Relaxed surfaces of AgPt (R-3m)

Miller indices refer to the conventional cell with roughly a = 2.8 Å, c = 14.0 Å. A slab's termination, or an adsorbate's site, needn't be the most stable one. Unless it was free, the lattice is the bulk crystal's, which may come from another functional.

A (0001) slab (2 Ag and 2 Pt atoms), relaxed in r2SCAN with the first 2 atoms held:
4
Lattice="2.7915 0 0 -1.3957 2.4175 0 0 0 21.5203" pbc="T T F"
Ag 0 0 5.937
Pt 1.396 0.806 8.323
Ag 0 1.612 10.704
Pt 0 0 13.054

A (0001) slab with H2O added as an adsorbate (14 Ag, 2 H, 1 O and 14 Pt atoms), relaxed in r2SCAN with the first 14 atoms held:
31
Lattice="-1.3957 7.2525 0 -6.9787 2.4175 0 0 0 21.5203" pbc="T T F"
Ag 0 0 5.937
Ag -4.187 2.417 5.937
Ag -1.396 2.417 5.937
Ag -5.583 4.835 5.937
Ag -2.791 4.835 5.937
Ag -6.979 7.252 5.937
Ag -4.187 7.252 5.937
Pt -1.396 0.806 8.323
Pt -5.583 3.223 8.323
Pt -2.791 3.223 8.323
Pt -6.979 5.641 8.323
Pt -4.187 5.641 8.323
Pt -1.396 5.641 8.323
Pt -5.583 8.058 8.323
Ag -2.786 1.617 10.709
Ag -6.984 4.035 10.709
Ag -4.188 4.031 10.699
Ag -1.396 4.025 10.708
Ag -2.79 6.448 10.699
Ag -5.584 6.45 10.698
Ag -6.978 8.866 10.695
Pt -4.198 2.425 13.049
Pt -5.574 4.845 13.049
Pt -2.799 4.848 13.048
Pt -4.19 7.247 13.049
Pt -6.973 7.267 13.047
Pt -8.368 9.664 13.049
Pt -1.396 2.429 13.054
H -0.695 1.565 15.662
H -2.214 1.67 15.661
O -1.414 2.208 15.661

A (0001) slab with H2O added as an adsorbate (14 Ag, 2 H, 1 O and 14 Pt atoms), relaxed in r2SCAN with the first 14 atoms held:
31
Lattice="-1.3957 7.2525 0 -6.9787 2.4175 0 0 0 21.5203" pbc="T T F"
Pt 0 0 5.974
Pt -4.187 2.417 5.974
Pt -1.396 2.417 5.974
Pt -5.583 4.835 5.974
Pt -2.791 4.835 5.974
Pt -6.979 7.252 5.974
Pt -4.187 7.252 5.974
Ag -2.791 1.612 8.323
Ag -6.979 4.029 8.323
Ag -4.187 4.029 8.323
Ag -1.396 4.029 8.323
Ag -5.583 6.447 8.323
Ag -2.791 6.447 8.323
Ag -6.979 8.864 8.323
Pt -1.394 0.813 10.712
Pt -5.584 3.225 10.699
Pt -2.785 3.22 10.71
Pt -6.984 5.638 10.717
Pt -4.188 5.64 10.692
Pt -1.395 5.64 10.699
Pt -5.583 8.058 10.697
Ag -4.191 2.417 13.061
Ag -1.391 2.418 13.124
Ag -5.573 4.832 13.074
Ag -2.792 4.843 13.06
Ag -4.192 7.247 13.058
Ag -6.974 7.258 13.074
Ag -8.371 9.666 13.07
O -1.708 2.361 15.732
H -2.128 1.494 15.78
H -2.444 2.984 15.772

A (0001) slab with NH3 added as an adsorbate (14 Ag, 3 H, 1 N and 14 Pt atoms), relaxed in r2SCAN with the first 14 atoms held:
32
Lattice="-1.3957 7.2525 0 -6.9787 2.4175 0 0 0 21.5203" pbc="T T F"
Ag 0 0 5.937
Ag -4.187 2.417 5.937
Ag -1.396 2.417 5.937
Ag -5.583 4.835 5.937
Ag -2.791 4.835 5.937
Ag -6.979 7.252 5.937
Ag -4.187 7.252 5.937
Pt -1.396 0.806 8.323
Pt -5.583 3.223 8.323
Pt -2.791 3.223 8.323
Pt -6.979 5.641 8.323
Pt -4.187 5.641 8.323
Pt -1.396 5.641 8.323
Pt -5.583 8.058 8.323
Ag -2.782 1.615 10.711
Ag -6.987 4.036 10.711
Ag -4.186 4.025 10.692
Ag -1.398 4.019 10.711
Ag -5.587 6.447 10.692
Ag -2.789 6.45 10.692
Ag -6.979 8.864 10.683
Pt -4.218 2.412 13.044
Pt -5.554 4.847 13.044
Pt -2.816 4.854 13.044
Pt -4.191 7.222 13.044
Pt -6.968 7.282 13.044
Pt -8.354 9.646 13.044
Pt -1.396 2.417 13.079
N -1.396 2.417 15.226
H -2.137 1.804 15.542
H -0.494 2.082 15.542
H -1.556 3.367 15.542

A (0001) slab with NH3 added as an adsorbate (14 Ag, 3 H, 1 N and 14 Pt atoms), relaxed in r2SCAN with the first 14 atoms held:
32
Lattice="-1.3957 7.2525 0 -6.9787 2.4175 0 0 0 21.5203" pbc="T T F"
Pt 0 0 5.974
Pt -4.187 2.417 5.974
Pt -1.396 2.417 5.974
Pt -5.583 4.835 5.974
Pt -2.791 4.835 5.974
Pt -6.979 7.252 5.974
Pt -4.187 7.252 5.974
Ag -2.791 1.612 8.323
Ag -6.979 4.029 8.323
Ag -4.187 4.029 8.323
Ag -1.396 4.029 8.323
Ag -5.583 6.447 8.323
Ag -2.791 6.447 8.323
Ag -6.979 8.864 8.323
Pt -1.389 0.801 10.72
Pt -5.59 3.22 10.721
Pt -2.791 3.223 10.685
Pt -6.979 5.64 10.693
Pt -4.187 5.641 10.694
Pt -1.395 5.649 10.721
Pt -5.583 8.058 10.694
Ag -6.978 2.417 13.138
Ag -4.17 2.411 13.058
Ag -1.398 2.434 13.057
Ag -5.577 4.845 13.064
Ag -2.804 4.823 13.058
Ag -6.971 7.242 13.063
Ag -4.198 7.251 13.064
N -8.372 9.668 15.534
H -0.797 0.516 15.877
H -6.13 2.85 15.883
H -1.443 6.302 15.885
